Relaxed structures: CdW on amorphous HfSiO4

The learned potential PET-MAD made the oxide and the electrode by melting and quenching. DFT then relaxed the atoms toward forces of 0.1 eV/Å.

A periodic stack of oxide and electrode (Cd33Hf19O76Si19W32), relaxed in r2SCAN:
179
Lattice="10.5 0 0 0 10.5 0 0 0 27.8376" pbc="T T T"
O 6.364 2.434 0.301
O 0.426 1.052 0.373
Si 9.466 1.835 0.448
O 5.207 9.179 0.496
O 1.476 9.038 0.578
Si 6.533 8.245 0.897
O 7.986 8.954 0.895
O 10.362 6.412 0.987
Hf 9.846 8.31 1.026
Hf 5.304 0.88 1.068
O 3.564 6.6 1.111
O 3.257 0.939 1.62
O 5.517 4.873 1.551
O 8.824 1.967 1.922
O 8.44 4.744 1.883
Hf 6.859 3.59 2.133
Si 4.079 5.407 2.058
O 3.022 4.16 2.194
Hf 1.571 10.347 2.166
O 6.64 0.285 2.3
Si 9.611 5.75 2.263
O 6.317 7.706 2.419
O 10.117 9.825 2.45
O 5.173 2.306 2.599
O 8.892 7.198 2.761
Hf 3.314 2.449 3.056
Hf 8.407 0.258 3.194
O 2.437 8.992 3.257
O 0.125 5.344 3.419
O 4.206 6.011 3.538
Si 7.494 7.66 3.534
O 1.573 1.231 3.69
O 6.678 4.025 4.077
O 7.844 9.08 4.181
O 7.165 6.574 4.647
O 8.725 1.223 4.847
Si 2.382 8.575 4.845
O 3.389 2.086 5.085
Si 3.859 6.098 5.099
O 1.055 7.687 5.087
Si 6.625 5.157 5.214
Si 2.117 1.065 5.277
Hf 0.635 5.747 5.28
O 3.647 7.689 5.381
O 2.534 5.243 5.482
O 9.915 3.855 5.588
O 2.452 10.021 5.599
O 5.131 5.41 5.841
O 1.024 1.571 6.311
Hf 9.621 1.907 6.452
O 7.543 4.798 6.483
Si 9.113 4.596 6.848
Cd 8.027 9.121 6.793
O 9.973 5.955 6.923
Cd 4.142 3.09 7.128
O 9.156 3.362 7.886
Cd 5.625 0.538 8.201
Cd 7.107 7.391 8.788
Cd 8.684 0.352 8.852
Cd 1.824 3.033 9.194
Cd 6.761 4.598 9.313
Cd 4.353 8.371 9.276
Cd 0.824 0.292 9.771
W 4.565 2.804 9.781
Cd 3.541 5.545 9.924
Cd 9.517 8.138 10.341
W 3.592 0.513 10.455
W 6.827 1.771 10.589
Cd 9.679 3.007 10.554
W 6.594 9.704 10.676
Cd 1.927 8.422 11.03
Cd 0.934 5.625 11.291
W 5.837 6.714 11.348
W 5.502 4.154 11.901
W 2.676 3.349 11.957
Cd 8.507 5.405 12.049
W 4.49 9.112 12.104
Cd 9.47 0.239 12.188
W 4.772 1.65 12.364
W 7.629 8.083 12.53
W 2.14 0.81 12.6
W 7.653 2.792 12.802
W 3.728 6.184 12.877
W 6.758 0.125 13.214
Cd 0.024 8.038 13.159
Cd 0.112 3.009 13.368
W 2.822 8.33 14.007
W 6.293 5.338 14.163
W 5.646 8.129 14.204
W 3.664 3.674 14.307
Cd 1.238 5.517 14.335
W 3.962 0.228 14.468
W 5.963 2.376 14.703
W 8.787 1.321 14.932
W 8.621 6.452 14.899
W 8.345 9.076 14.918
W 8.383 3.919 15.316
Cd 0.665 9.812 15.341
Cd 1.706 1.876 15.493
W 3.902 6.1 15.479
W 6.247 10.378 15.953
W 6.679 7.383 16.369
W 4.255 8.705 16.37
W 5.551 4.333 16.529
W 4.426 1.669 16.669
Cd 0.018 5.165 16.891
Cd 1.685 7.404 16.909
W 8.527 0.007 17.102
W 7.209 2.332 17.1
Cd 2.685 4.081 17.222
Cd 10.101 2.413 17.547
Cd 9.378 7.813 17.554
Cd 7.787 5.186 18.007
Cd 4.583 6.523 18.266
Cd 5.861 0.089 18.679
Cd 2.25 1.533 18.666
Cd 3.082 9.311 18.894
Cd 0.261 9.997 18.887
Cd 5.236 3.103 19.139
O 5.891 6.343 20.332
O 6.956 9.052 20.28
Si 6.672 7.609 20.935
O 8.082 7.1 21.605
O 4.35 0.297 21.687
O 2.74 6.088 21.675
O 9.952 9.133 21.723
Hf 6.199 10.281 21.712
O 5.253 4.077 21.772
Hf 4.656 6.024 22.017
O 0.112 6.595 21.953
Si 9.462 7.669 22.149
O 5.576 8.016 22.12
O 6.773 1.698 22.349
Si 1.399 5.813 22.532
O 2.003 10.124 22.572
O 1.02 4.271 22.676
Si 3.273 0.578 22.83
Si 6.128 3.206 22.789
O 10.296 1.525 22.96
O 2.758 2.089 22.97
O 7.622 3.842 23.109
O 7.524 9.738 23.221
Hf 0.237 10.063 23.283
Hf 8.512 2.17 23.607
O 9.3 7.985 23.877
Hf 1.291 2.877 24.019
O 4.582 5.853 23.972
O 1.634 6.407 24.063
O 5.404 2.958 24.213
O 4.031 0.18 24.259
Si 7.737 8.586 24.331
O 6.955 7.229 24.555
O 9.698 3.274 24.881
O 1.046 9.062 24.871
O 9.767 0.372 25.24
O 7.453 1.554 25.285
O 2.2 3.991 25.325
Hf 3.203 5.652 25.395
O 1.925 1.225 25.494
Hf 0.329 7.208 25.527
Si 3.452 0.605 25.697
O 7.655 9.395 25.751
Si 8.316 0.347 25.982
O 9.733 5.629 26.025
Hf 6.183 6.181 26.035
Hf 5.848 2.928 26.147
O 7.466 4.349 26.109
Si 9.118 4.155 26.154
O 4.457 7.224 26.246
O 4.824 4.623 26.373
O 4.539 1.384 26.621
O 1.974 6.904 26.59
O 2.995 9.843 26.627
Hf 0.912 10.189 26.599
O 10.06 8.573 26.863
O 8.506 0.742 27.51
O 9.494 3.242 27.459
O 6.71 7.021 27.684
Hf 3.371 8.038 27.683

A periodic stack of oxide and electrode (Cd33Hf19O76Si19W32), relaxed in r2SCAN:
179
Lattice="10.5 0 0 0 10.5 0 0 0 27.4916" pbc="T T T"
Hf 9.434 3.993 0.041
O 0.967 3.815 0.182
O 2.195 9.502 0.328
O 8.447 0.277 0.449
O 3.426 4.444 0.507
O 1.143 6.732 0.484
O 4.686 10.484 0.495
Hf 5.157 8.499 0.737
O 2.785 1.825 0.822
Si 2.291 3.407 0.98
O 6.998 8.068 0.967
Hf 0.714 8.591 1.223
O 9.536 2.412 1.54
Hf 8.089 6.545 1.559
Si 9.273 0.843 1.721
O 5.286 2.966 1.905
O 9.082 4.752 1.999
O 6.428 5.486 2.005
O 0.11 10.491 2.045
Hf 4.398 1.276 2.054
O 9.556 7.742 2.528
O 4.385 8.025 2.477
O 2.185 3.543 2.575
Si 5.923 4.181 2.808
O 8.397 0.899 3.137
O 2.007 8.944 3.095
O 5.811 0.278 3.18
Hf 9.095 3.375 3.519
O 7.159 3.466 3.556
O 3.326 1.009 3.741
Si 3.355 8.189 3.668
O 4.786 4.586 3.906
O 7.671 8.93 3.869
Si 7.256 10.491 3.904
Si 1.442 3.47 3.984
Hf 1.174 0.089 4.083
O 0.529 2.084 4.051
O 0.316 4.624 4.099
Si 9.168 8.275 4.052
O 2.862 6.87 4.463
O 10.125 9.461 4.534
O 4.065 9.121 4.844
O 9.107 6.968 4.99
O 2.56 3.565 5.114
Hf 4.883 0.819 5.231
Si 4.11 4.058 5.271
O 6.867 0.495 5.386
O 8.96 3.824 5.517
O 4.865 2.714 5.773
O 1.882 10.043 5.845
Hf 9.929 5.479 5.967
Si 2.797 6.461 6.058
O 3.966 5.338 6.28
Si 3.245 9.319 6.316
O 1.329 5.927 6.413
O 3.109 7.829 6.916
O 4.232 10.453 6.907
Cd 7.845 3.313 7.611
Cd 8.038 0.448 8.035
Cd 0.48 0.677 8.283
Cd 3.098 2.409 8.259
Cd 8.182 5.975 8.595
Cd 9.581 8.653 8.649
Cd 5.52 4.543 8.896
Cd 0.553 6.118 9.143
Cd 6.158 8.029 9.398
Cd 0.703 3.331 9.68
Cd 5.236 1.343 10.161
Cd 8.648 2.142 10.274
Cd 3.886 6.64 10.258
Cd 2.445 0.762 10.602
Cd 1.688 8.39 10.71
W 3.446 3.754 10.77
Cd 7.473 10.011 10.845
Cd 6.929 5.847 11.372
Cd 9.476 7.314 11.372
Cd 10.369 10.482 11.445
W 4.469 9.388 11.5
W 1.606 5.331 11.844
Cd 9.285 4.356 11.889
Cd 6.408 3.108 12.085
W 1.185 2.678 12.548
W 4.414 5.137 12.684
W 3.811 2.179 12.817
W 3.269 7.576 13.025
W 5.899 0.25 13.109
W 6.146 7.991 13.079
W 8.517 1.556 13.156
W 2.803 10.186 13.41
W 8.539 9.189 13.465
W 0.725 8.039 13.65
W 9.247 6.347 14.086
W 0.029 0.4 14.225
W 2.016 5.141 14.313
W 6.902 4.957 14.386
W 9.839 3.526 14.58
W 1.858 2.408 14.916
W 4.481 3.671 14.963
W 7.072 2.438 15.146
W 4.633 6.311 15.122
W 4.689 8.954 15.193
W 4.48 1.094 15.306
W 7.253 7.431 15.42
W 7.241 10.267 15.363
W 2.35 7.805 15.673
W 1.948 10.393 15.96
W 9.405 1.591 16.127
W 0.318 6.112 16.102
Cd 9.826 8.968 16.238
W 2.862 5.206 16.724
Cd 8.447 4.341 16.936
Cd 5.75 4.799 17.383
W 3.97 10.117 17.477
Cd 0.622 3.593 17.576
Cd 6.301 1.43 17.702
Cd 3.433 2.544 17.681
Cd 6.596 8.904 17.901
Cd 8.743 6.899 18.007
Cd 4.278 7.274 18.028
Cd 1.003 0.87 18.333
Cd 1.402 8.182 18.3
Cd 4.392 10.01 20.122
O 10.357 0.636 20.589
O 0.585 8.463 20.696
O 9.764 3.288 21.009
O 9.433 5.933 21.248
O 4.371 2.472 21.318
O 7.254 4.298 21.297
Si 0.006 9.769 21.449
Si 10.495 1.974 21.586
Si 8.815 4.478 21.646
O 1.628 2.157 21.668
O 9.089 9.038 21.967
Si 3.149 1.873 22.185
Hf 5.527 3.867 22.171
Hf 0.055 7.183 22.258
O 3.366 0.283 22.496
O 4.283 5.311 22.571
O 2.075 7.66 22.723
O 9.716 1.413 22.901
O 0.833 9.97 22.868
O 0.905 5.452 23.201
O 9.013 4.396 23.277
O 3.363 2.693 23.589
Hf 2.877 6.091 23.683
Hf 8.156 8.97 23.699
Hf 2.71 9.368 23.696
O 6.521 10.138 23.739
O 6.91 7.439 23.836
O 6.249 3.432 23.917
O 0.673 3.025 24.099
Si 10.423 4.417 24.07
O 9.716 7.584 24.146
O 4.189 7.697 24.219
Hf 0.237 1.132 24.616
Si 5.675 7.359 24.876
Si 3.1 3.02 25.146
O 2.88 4.646 25.239
O 1.661 10.131 25.207
Si 5.852 10.232 25.188
O 8.982 10.2 25.158
O 4.24 10.421 25.167
O 1.758 6.938 25.394
O 5.669 5.886 25.547
O 10.164 4.941 25.583
O 2.018 1.979 25.776
Hf 6.038 3.926 25.765
O 5.99 8.694 25.89
O 4.449 2.717 26.012
O 6.77 0.782 26.059
O 9.499 1.87 26.137
Hf 10.329 7.037 26.063
Si 8.384 0.679 26.363
Hf 2.959 0.401 26.741
O 7.582 3.587 26.864
Hf 2.69 5.984 27.001
O 4.089 7.259 27.206
O 10.044 8.633 27.161
O 8.904 6.077 27.321

A periodic stack of oxide and electrode (Cd33Hf19O76Si19W32), relaxed in r2SCAN:
179
Lattice="10.5 0 0 0 10.5 0 0 0 27.1209" pbc="T T T"
O 5.703 9.751 0.166
Hf 1.27 2.575 0.423
O 3.553 5.664 0.548
O 9.889 2.142 0.691
Hf 10.378 6.354 0.787
O 1.323 7.755 0.874
Si 2.215 9.1 0.907
O 8.214 9.846 1.039
O 5.712 7.321 1.353
Si 5.251 8.879 1.47
O 8.977 7.236 1.683
O 3.645 8.846 1.672
O 1.432 10.311 1.701
O 7.72 2.944 2.031
O 2.31 2.668 2.111
Hf 4.588 5.944 2.128
O 4.873 3.717 2.231
O 0.409 5.015 2.205
O 6.102 9.399 2.738
Si 6.438 3.591 2.782
Hf 8.296 8.774 2.782
Si 3.671 2.66 2.903
O 4.461 1.276 2.975
O 6.629 5.207 3.024
Si 0.761 10.343 3.221
O 10.121 9.221 3.344
O 0.05 1.279 3.467
O 3.475 6.538 3.604
Hf 8.753 1.928 3.808
Si 0.204 5.145 3.797
O 7.808 0.242 3.918
O 6.499 2.702 4.121
O 9.094 5.049 4.079
Hf 5.726 0.377 4.197
O 7.673 7.37 4.182
O 3.478 3.357 4.348
Si 7.643 5.793 4.301
O 0.898 6.521 4.321
O 1.955 10.13 4.288
O 0.898 3.931 4.659
Si 2.434 6.677 4.859
O 4.492 9.527 4.869
Si 2.349 3.864 5.424
Si 2.979 9.588 5.425
O 6.977 5.059 5.578
O 8.579 2.385 5.666
O 2.561 8.027 5.726
O 2.723 5.399 5.834
O 5.553 1.333 6.031
Hf 6.731 3.166 6.244
O 2.98 0.058 6.714
O 2.486 2.887 6.681
Hf 3.987 1.745 7.323
Cd 5.921 8.326 7.393
O 5.28 3.31 7.583
Cd 9.535 2.61 7.889
Cd 8.837 5.468 8.01
Cd 0.429 10.492 8.386
Cd 3.794 6.776 8.716
Cd 0.503 7.674 8.656
Cd 0.957 4.894 9.172
Cd 8.419 9.017 9.194
Cd 7.032 3.296 9.324
Cd 6.687 6.437 9.641
Cd 5.797 10.064 9.844
Cd 0.907 2.218 10.059
Cd 2.833 9.361 10.138
Cd 3.87 1.543 10.397
Cd 3.795 4.325 10.473
Cd 9.456 6.212 11.13
W 2.052 6.703 11.159
W 4.703 7.505 11.432
Cd 8.965 3.264 11.495
Cd -0.001 8.76 11.484
W 7.208 8.497 11.826
Cd 6.215 2.168 11.986
W 1.267 4.288 12.104
Cd 1.678 0.524 12.161
Cd 9.083 0.551 12.231
Cd 6.881 5.374 12.366
W 4.755 10.206 12.69
W 3.641 5.679 12.938
W 3.37 2.735 13.244
W 2.925 8.537 13.325
W 0.99 6.801 13.517
W 9.664 4.879 13.704
W 8.81 7.605 13.755
W 7.091 10.107 13.928
W 0.333 2.377 13.979
W 5.737 7.518 13.953
W 7.83 2.722 14.257
W 0.177 9.597 14.313
W 5.162 4.462 14.632
W 2.515 0.787 14.85
W 5.182 1.571 14.805
W 1.946 4.339 14.874
W 7.595 5.639 15.195
W 4.578 9.37 15.332
W 3.364 6.594 15.47
W 9.336 1.079 15.603
W 10.442 6.625 15.866
W 1.906 8.746 15.912
W 7.551 8.336 16.014
W 9.741 3.966 16.087
W 6.929 0.514 16.381
W 3.819 3.362 16.413
W 7.029 3.363 16.512
W 5.732 6.479 16.693
Cd 1.188 2.095 17.092
Cd 9.904 9.195 17.322
Cd 3.483 0.294 17.58
Cd 1.605 5.103 17.669
Cd 8.444 5.965 17.918
Cd 3.514 7.71 18.144
Cd 5.961 9.056 18.221
Cd 8.94 2.192 18.282
Cd 5.865 1.662 18.726
Cd 5.711 4.645 18.857
Cd 3.234 2.987 19.172
O 1.375 5.344 20.413
O 0.665 8.328 20.462
Si 0.709 6.75 20.893
O 9.647 6.364 21.035
O 8.874 9.656 21.037
O 6.2 10.004 20.988
O 3.45 0.336 21.077
O 2.122 2.63 21.402
O 0.794 0.237 21.472
O 6.375 4.86 21.496
Si 10.421 9.364 21.518
Si 7.47 9.25 21.716
Si 4.692 9.96 21.681
Si 2.164 1.045 21.778
O 4.282 8.411 21.753
Hf 8.046 5.735 21.958
O 7.249 7.656 21.962
Hf 1.655 4.471 22.313
O 1.65 6.831 22.298
O 3.524 5.13 22.389
O 8.845 4.013 22.66
O 10.278 8.67 22.984
Hf 5.253 4.381 23.063
O 4.9 0.118 23.157
O 8.385 1.321 23.154
Hf 3.695 7.209 23.199
O 0.269 2.513 23.347
O 7.288 9.607 23.322
O 6.146 2.688 23.4
O 2.366 0.993 23.459
Si 9.136 2.658 23.466
O 0.365 5.387 23.733
O 5.459 6.278 23.723
O 2.389 8.799 23.863
O 8.041 6.197 24.022
Hf 6.605 0.954 24.088
O 2.347 3.56 24.189
Hf 0.848 7.461 24.175
Hf 6.751 7.842 24.23
Si 1.551 2.161 24.314
O 4.847 8.496 24.634
O 2.606 6.458 24.822
Hf 3.581 10.048 24.888
O 8.878 3.113 25.048
Hf 9.378 5.167 25.071
O 4.733 4.108 25.159
O 4.8 1.281 25.379
O 1.294 1.578 25.755
O 10.255 6.858 25.805
O 7.515 8.583 25.856
O 7.521 0.757 25.982
Hf 2.924 4.872 25.995
Si 4.828 2.745 26.126
O 2.635 9.641 26.552
O 1.068 4.395 26.673
O 3.384 2.933 26.847
O 6.194 2.934 26.943
Si 7.31 9.863 26.854
O 8.838 4.805 26.994
Hf 8.233 2.849 27.068

A periodic stack of oxide and electrode (Cd33Hf19O76Si19W32), relaxed in r2SCAN:
179
Lattice="10.5 0 0 0 10.5 0 0 0 27.1667" pbc="T T T"
Hf 3.413 5.042 0.001
O 5.353 5.3 0.033
O 8.784 1.78 0.162
O 3.515 3.14 0.289
Si 10.282 1.311 0.454
O 9.392 6.315 0.516
O 1.21 4.393 0.631
O 3.092 9.826 0.627
O 10.304 10.173 0.657
Hf 4.489 1.284 0.771
O 6.188 2.314 0.771
Si 7.721 2.493 1.165
O 8.132 4.021 1.33
Hf 0.635 6.157 1.263
O 6.669 7.118 1.431
O 0.277 1.946 1.881
O 1.278 8.328 1.908
O 9.118 8.373 1.876
Hf 2.091 3.134 2.025
O 2.983 5.434 1.987
Si 2.844 9.025 2.038
O 5.598 0.118 2.073
Si 10.392 9.3 2.07
O 3.104 1.53 2.171
Hf 8.178 5.771 2.249
O 4.032 7.973 2.187
O 7.966 1.532 2.588
O 10.097 5.654 2.994
Si 6.58 0.747 3.181
Hf 5.584 7.837 3.429
O 2.715 9.84 3.413
O 10.424 10.19 3.381
Si 3.385 5.384 3.611
O 3.4 3.736 3.741
O 7.302 4.664 3.694
O 0.956 3.293 3.792
Hf 10.025 1.698 3.923
O 7.611 7.211 3.865
O 4.771 6.12 3.952
O 7.053 9.898 4.008
O 5.985 1.83 4.188
O 2.047 5.917 4.357
O 4.689 8.882 4.818
O 9.234 3.385 4.896
Hf 0.337 5.032 4.921
Si 3.389 9.836 4.91
Si 7.874 4.283 5.12
O 10.081 7.822 5.124
Si 8.538 7.329 5.2
O 0.925 1.144 5.258
Hf 2.473 2.591 5.276
O 9 0.309 5.409
O 3.738 0.864 5.367
Si 7.574 10.023 5.593
O 8.718 5.713 5.669
Hf 0.314 9.668 5.787
O 2.226 9.254 5.889
Hf 5.57 2.064 6.113
O 7.772 8.468 6.096
O 6.871 3.626 6.173
O 1.304 3.923 6.229
O 3.957 3.191 6.425
O 6.553 0.324 6.508
Cd 1.975 5.101 8.091
Cd 5.547 5.197 8.209
Cd 3.622 2.754 8.796
Cd 2.503 9.433 8.827
Cd 9.966 10.198 8.785
Cd 5.081 0.15 8.864
Cd 0.537 7.402 8.99
Cd 9.87 4.65 9.239
Cd 6.26 7.728 9.359
Cd 6.441 2.573 9.613
Cd 3.579 6.655 9.828
Cd 7.301 0.058 10.622
Cd 9.256 2.023 10.64
Cd 7.528 5.029 10.698
Cd 8.735 7.71 10.725
Cd 2.782 0.956 10.806
Cd 1.62 3.647 10.951
Cd 4.544 4.253 11.182
W 4.508 8.994 11.277
W 1.976 8.464 11.511
Cd 0.342 6.137 11.914
Cd 9.891 9.793 12.133
W 5.744 6.748 12.173
W 6.692 2.983 12.584
W 3.146 6.379 12.689
W 5.274 0.545 12.862
W 0.529 1.825 12.933
W 9.435 3.841 12.855
W 7.015 8.939 12.886
W 3.52 2.423 13.292
W 2.205 10.359 13.271
W 8.11 6.212 13.351
W 8.132 1.088 13.641
W 4.002 8.576 13.816
W 1.693 4.191 13.882
W 4.823 4.581 14.116
W 0.924 7.986 14.133
W 7.314 4.197 14.83
W 10.166 5.618 14.818
W 5.843 6.956 14.795
W 8.692 8.47 14.772
W 10.362 0.043 14.959
W 6.029 1.986 15.156
W 9.609 2.832 15.275
W 2.753 6.348 15.311
W 6.271 9.612 15.284
W 3.995 0.472 15.39
W 1.746 1.786 15.387
W 2.009 9.376 16
W 3.702 3.351 16.123
W 1.114 4.199 16.531
W 4.263 8.178 16.545
Cd 8.236 0.41 16.741
Cd 0.284 7.33 17.028
Cd 5.646 5.384 17.174
Cd 8.758 5.325 17.303
Cd 7.27 7.848 17.375
Cd 7.349 2.943 17.645
Cd 5.585 0.436 17.823
Cd 10.482 1.637 17.784
Cd 2.766 0.979 18.085
Cd 2.952 5.789 18.165
Cd 4.667 3.14 18.837
Cd 2.605 8.643 18.871
Cd 1.466 3.533 19.395
O 10.265 7.613 20.25
O 8.018 9.096 20.776
O 6.455 0.699 20.928
O 4.644 2.65 21.099
Si 9.489 8.699 21.217
O 0.274 5.226 21.627
Si 0.382 6.801 21.562
O 1.592 2.777 21.656
O 5.592 8.803 21.747
Si 6.862 9.823 21.668
O 10.443 9.869 21.723
Si 5.964 1.994 21.778
O 7.168 3.017 22.098
O 1.661 7.587 22.105
O 2.857 0.117 22.387
Hf 3.236 2.048 22.507
O 9.565 7.518 22.5
O 3.083 4.408 22.934
O 4.41 6.753 23.009
Hf 1.456 9.462 22.956
Hf 0.993 4.053 23.095
Si 5.484 7.96 23.128
O 5.286 1.536 23.23
O 7.386 10.134 23.168
O 6.917 7.314 23.441
Si 4.141 5.322 23.705
Hf 7.194 3.604 23.964
O 10.334 2.733 24.1
O 5.465 4.558 24.159
O 8.599 4.938 24.187
O 2.284 2.385 24.322
O 0.825 5.859 24.338
Hf 8.607 6.856 24.269
O 5.033 9.029 24.303
O 0.804 0.149 24.421
O 2.266 8.252 24.746
Hf 6.464 0.303 24.83
Si 0.867 1.704 24.819
O 7.259 2.055 25.096
O 3.308 5.744 25.122
Si 1.885 6.705 25.166
O 9.664 8.039 25.492
Hf 3.767 9.142 25.926
O 4.675 0.435 26.038
O 7.288 6.955 26.117
O 7.39 9.772 26.27
O 0.797 1.736 26.458
O 4.795 7.745 26.728
O 1.887 6.719 26.805
Hf 8.547 8.38 27.018
Si 6.018 6.758 27.118

A periodic stack of oxide and electrode (Cd33Hf19O76Si19W32), relaxed in r2SCAN:
179
Lattice="10.5 0 0 0 10.5 0 0 0 28.1106" pbc="T T T"
O 0.424 8.823 0.11
O 2.619 10.388 0.061
Hf 7.343 5.144 0.242
O 9.221 1.966 0.293
O 3.487 7.424 0.448
O 6.034 3.739 0.651
Si 4.73 2.848 0.946
O 3.329 3.774 1.035
O 8.425 9.574 1.219
Hf 10.426 5.738 1.493
O 2.04 5.716 1.691
Si 0.668 8.926 1.72
O 6.601 6.41 1.805
Hf 8.949 0.944 1.879
O 8.722 4.798 2.001
Si 3.596 7.991 2.034
Hf 6.817 8.412 1.989
O 4.945 8.922 2.118
O 0.744 3.665 2.249
O 2.192 8.778 2.2
Si 2.287 4.206 2.274
O 10.256 7.682 2.283
O 4.839 2.138 2.378
O 0.15 10.335 2.392
O 7.145 0.97 2.642
O 3.778 6.919 3.21
Si 6.111 1.98 3.39
O 9.637 1.854 3.638
O 6.757 3.453 3.631
O 0.301 5.724 3.62
O 7.844 7.697 3.642
O 2.999 3.919 3.665
Hf 7.006 5.436 3.651
Hf 9.971 3.898 3.959
O 2.334 0.898 4.324
Hf 0.5 0.479 4.385
Hf 9.649 7.214 4.373
O 0.534 8.863 4.585
O 5.585 1.254 4.728
O 8.661 5.299 4.764
O 5.749 6.006 4.979
O 0.903 3.462 5.222
Hf 4.014 6.822 5.192
O 3.612 8.985 5.215
Si 2.499 3.893 5.253
Hf 3.853 0.922 5.556
O 2.749 5.407 5.737
O 3.363 2.773 6.026
O 0.007 0.041 6.282
O 9.751 7.764 6.338
Si 0.351 8.948 6.276
Si 3.328 8.921 6.837
O 1.723 8.643 7.08
O 4.161 7.576 7.17
O 3.775 10.406 7.318
Cd 0.843 2.833 8.628
Cd 0.019 5.597 8.972
Cd 5.202 7.247 9.24
Cd 7.524 5.463 9.26
Cd 8.458 2.786 9.446
Cd 9.045 8.086 9.38
Cd 10.056 0.418 10.016
Cd 4.19 9.864 9.959
Cd 3.074 1.957 10.101
Cd 1.589 7.93 10.082
Cd 2.259 5.036 10.8
Cd 5.229 4.984 11.027
Cd 6.045 2.35 11.068
Cd 7.279 10.339 11.327
Cd 7.119 7.638 11.592
Cd 0.547 2.641 11.685
W 4.049 7.825 11.874
Cd 9.419 5.952 12.033
W 9.921 8.882 12.05
W 1.703 10.259 11.977
W 4.482 0.553 12.547
W 3.307 2.921 12.706
Cd 8.195 3.508 12.753
W 1.558 7.178 12.87
W 9.536 0.763 13.116
W 3.818 5.644 13.34
W 1.113 4.626 13.543
W 6.51 5.851 13.61
W 6.973 1.016 13.911
W 5.615 8.833 13.908
W 5.509 3.327 14.034
W 3.052 9.202 13.972
W 1.665 1.275 14.167
W 8.178 8.985 14.235
W 0.4 9.13 14.406
W 10.024 2.949 14.926
Cd 9.625 6.466 14.866
W 4.33 0.902 15.13
W 2.861 3.83 15.207
W 2.242 6.955 15.384
W 7.421 4.548 15.579
W 9.519 0.626 15.723
W 4.767 5.762 15.723
W 6.932 7.197 15.988
W 7.126 2.053 16.309
W 4.396 8.574 16.285
W 6.767 10.004 16.253
W 1.926 9.795 16.483
Cd 0.708 4.876 16.632
W 1.976 1.835 16.687
W 4.801 3.205 16.767
Cd 9.269 8.645 17.044
W 4.559 0.622 17.547
Cd 9.523 2.898 17.819
Cd 8.904 5.973 18.034
Cd 3.291 5.761 18.111
Cd 0.998 7.446 18.108
Cd 6.189 5.304 18.211
Cd 6.151 8.438 18.615
Cd 0.44 0.229 18.712
Cd 8.159 0.402 18.69
Cd 3.222 9.008 19.062
Cd 6.315 2.561 19.164
Cd 3.106 2.701 19.193
Cd 0.917 4.593 19.469
O 9.029 8.616 21.028
O 4.428 4.987 21.062
O 7.081 6.647 21.276
O 1.138 0.328 21.592
Hf 9.727 10.333 21.743
Si 8.445 7.351 21.818
O 6.962 3.506 22.04
Hf 2.964 4.112 22.026
O 9.563 6.195 21.977
O 3.054 2.147 22.059
O 8.522 1.314 22.175
Hf 6.019 5.218 22.2
O 1.288 5.016 22.384
Si 2.293 0.82 22.602
O 9.534 3.662 22.735
Si 8.199 2.761 22.77
Si 10.272 5.094 22.902
O 3.369 10.152 22.939
O 8.132 7.941 23.314
O 4.324 4.791 23.56
O 5.502 8.099 23.586
O 10.023 9.735 23.632
O 1.583 1.195 24.03
O 6.749 5.823 24.018
Si 6.863 7.412 24.123
O 6.01 0.523 24.282
Hf 4.613 9.682 24.331
O 7.728 2.582 24.367
O 2.475 3.523 24.524
O 10.271 5.463 24.478
Si 3.992 4.033 24.957
Si 6.381 1.878 25.064
Si 1.526 2.336 25.146
O 5.077 2.84 25.102
Si 10.303 9.407 25.151
O 0.009 2.706 25.462
O 1.371 9.399 25.532
O 7.074 7.971 25.679
O 9.785 7.923 25.779
O 3.762 0.02 25.988
O 4.495 8.176 26.206
O 9.38 10.299 26.234
Hf 10.237 5.984 26.315
O 3.79 4.793 26.355
O 7.017 1.663 26.523
Hf 8.87 2.42 26.526
O 2.197 2.025 26.595
O 1.712 6.87 26.567
Si 5.912 7.655 26.809
O 8.604 4.396 26.89
Hf 2.546 8.794 26.963
Si 3.272 0.987 27.196
O 6.045 6.12 27.229
Hf 8.823 8.757 27.467
O 0.729 4.971 27.807
Hf 2.709 5.636 27.768
O 4.474 1.794 27.885
O 9.065 6.699 28.041
O 6.693 8.502 27.996
